Relaxed crystal structures

NaCuF2 (R-3m), relaxed in HSE06+D3:
{"group": "R-3m", "cell": {"a": 3.25, "c": 18.19}, "sites": [["Cu", "3a", 0, 0, 0], ["Na", "3b", 0, 0, 0.5], ["F", "6c", 0, 0, 0.0994]]}

BaCu2O4 (I41/a), relaxed in HSE06+D3:
{"group": "I4_1/a", "origin": 2, "cell": {"a": 6.182, "c": 9.379}, "sites": [["Ba", "4b", 0, 0.25, 0.625], ["Cu", "8c", 0, 0, 0], ["O", "16f", 0.2456, 0.1067, 0.0806]]}

BaCu2O4 (Cmmm), relaxed in HSE06+D3:
{"group": "Cmmm", "cell": {"a": 5.298, "b": 6.925, "c": 5.751}, "sites": [["Ba", "2a", 0, 0, 0], ["Cu", "4j", 0, 0.2601, 0.5], ["O", "8m", 0.25, 0.25, 0.2882]]}

BaCu2O4 (Fmmm), relaxed in HSE06+D3:
{"group": "Fmmm", "cell": {"a": 5.294, "b": 6.899, "c": 11.549}, "sites": [["Ba", "4a", 0, 0, 0], ["Cu", "8c", 0, 0.25, 0.25], ["O", "16j", 0.25, 0.25, 0.1444]]}

BaCu2O4 (Fmmm), relaxed in r2SCAN+rVV10:
{"group": "Fmmm", "cell": {"a": 5.332, "b": 6.94, "c": 11.59}, "sites": [["Ba", "4a", 0, 0, 0], ["Cu", "8c", 0, 0.25, 0.25], ["O", "16j", 0.25, 0.25, 0.1441]]}

BaCuAuO4 (C2/m), relaxed in HSE06+D3:
{"group": "C2/m", "cell": {"a": 6.782, "b": 5.621, "c": 6.727, "beta": 119.71}, "sites": [["Ba", "2a", 0, 0, 0], ["Cu", "2d", 0, 0.5, 0.5], ["Au", "2c", 0, 0, 0.5], ["O", "8j", 0.3968, 0.2302, 0.2832]]}

SrCu2O4 (Fmmm), relaxed in HSE06+D3:
{"group": "Fmmm", "cell": {"a": 5.25, "b": 6.475, "c": 11.09}, "sites": [["Sr", "4a", 0, 0, 0], ["Cu", "8c", 0, 0.25, 0.25], ["O", "16j", 0.25, 0.25, 0.1394]]}

Sr2CuO2Cl (R-3m), relaxed in HSE06+D3:
{"group": "R-3m", "cell": {"a": 3.945, "c": 27.411}, "sites": [["Cu", "3a", 0, 0, 0], ["Cl", "3b", 0, 0, 0.5], ["Sr", "6c", 0, 0, 0.2432], ["O", "6c", 0, 0, 0.0655]]}

BaCu2O4 (P4/mnc), relaxed in HSE06+D3:
{"group": "P4/mnc", "cell": {"a": 6.354, "c": 5.267}, "sites": [["Ba", "2a", 0, 0, 0], ["Cu", "4c", 0, 0.5, 0], ["O", "8g", 0.1367, 0.6367, 0.25]]}

BaCu2O4 (Fmmm), relaxed in HSE06+D3:
{"group": "Fmmm", "cell": {"a": 5.296, "b": 6.908, "c": 23.058}, "sites": [["Ba", "8i", 0, 0, 0.1248], ["Cu", "8h", 0, 0.2602, 0], ["Cu", "8c", 0, 0.25, 0.25], ["O", "16j", 0.25, 0.25, 0.0528], ["O", "16j", 0.25, 0.25, 0.1971]]}
